Relaxed structures: Rb3Cl2Br

A uniaxial stress strained Rb3Cl2Br along [0001]. Positive strain is tensile. Indices refer to the conventional cell of the ordered crystal (P-6m2). The atoms and the rest of the lattice relaxed, so that the only stress is the imposed one.

Rb3Cl2Br (P-6m2), -2.4% uniaxial strain along [0001], relaxed in PBE (VASP):
{"group": "P-6m2", "cell": {"a": 4.699, "c": 12.215}, "sites": [["Br", "1a", 0, 0, 0], ["Cl", "2h", "1/3", "2/3", 0.3349], ["Rb", "1f", "2/3", "1/3", 0.5], ["Rb", "2i", "2/3", "1/3", 0.174]]}

Rb3Cl2Br (P-6m2), -1.2% uniaxial strain along [0001], relaxed in PBE (VASP):
{"group": "P-6m2", "cell": {"a": 4.683, "c": 12.365}, "sites": [["Br", "1a", 0, 0, 0], ["Cl", "2h", "1/3", "2/3", 0.3352], ["Rb", "1f", "2/3", "1/3", 0.5], ["Rb", "2i", "2/3", "1/3", 0.1741]]}

Rb3Cl2Br (P-6m2), +1.2% uniaxial strain along [0001], relaxed in PBE (VASP):
{"group": "P-6m2", "cell": {"a": 4.654, "c": 12.666}, "sites": [["Br", "1a", 0, 0, 0], ["Cl", "2h", "1/3", "2/3", 0.3356], ["Rb", "1f", "2/3", "1/3", 0.5], ["Rb", "2i", "2/3", "1/3", 0.1742]]}

Rb3Cl2Br (P-6m2), +2.4% uniaxial strain along [0001], relaxed in PBE (VASP):
{"group": "P-6m2", "cell": {"a": 4.64, "c": 12.816}, "sites": [["Br", "1a", 0, 0, 0], ["Cl", "2h", "1/3", "2/3", 0.3358], ["Rb", "1f", "2/3", "1/3", 0.5], ["Rb", "2i", "2/3", "1/3", 0.1742]]}

Rb3Cl2Br (P-6m2), +2.4% uniaxial strain along [0001], other dimensions held, relaxed in PBE (VASP):
{"group": "P-6m2", "cell": {"a": 4.668, "c": 12.816}, "sites": [["Br", "1a", 0, 0, 0], ["Cl", "2h", "1/3", "2/3", 0.3356], ["Rb", "1f", "2/3", "1/3", 0.5], ["Rb", "2i", "2/3", "1/3", 0.1741]]}
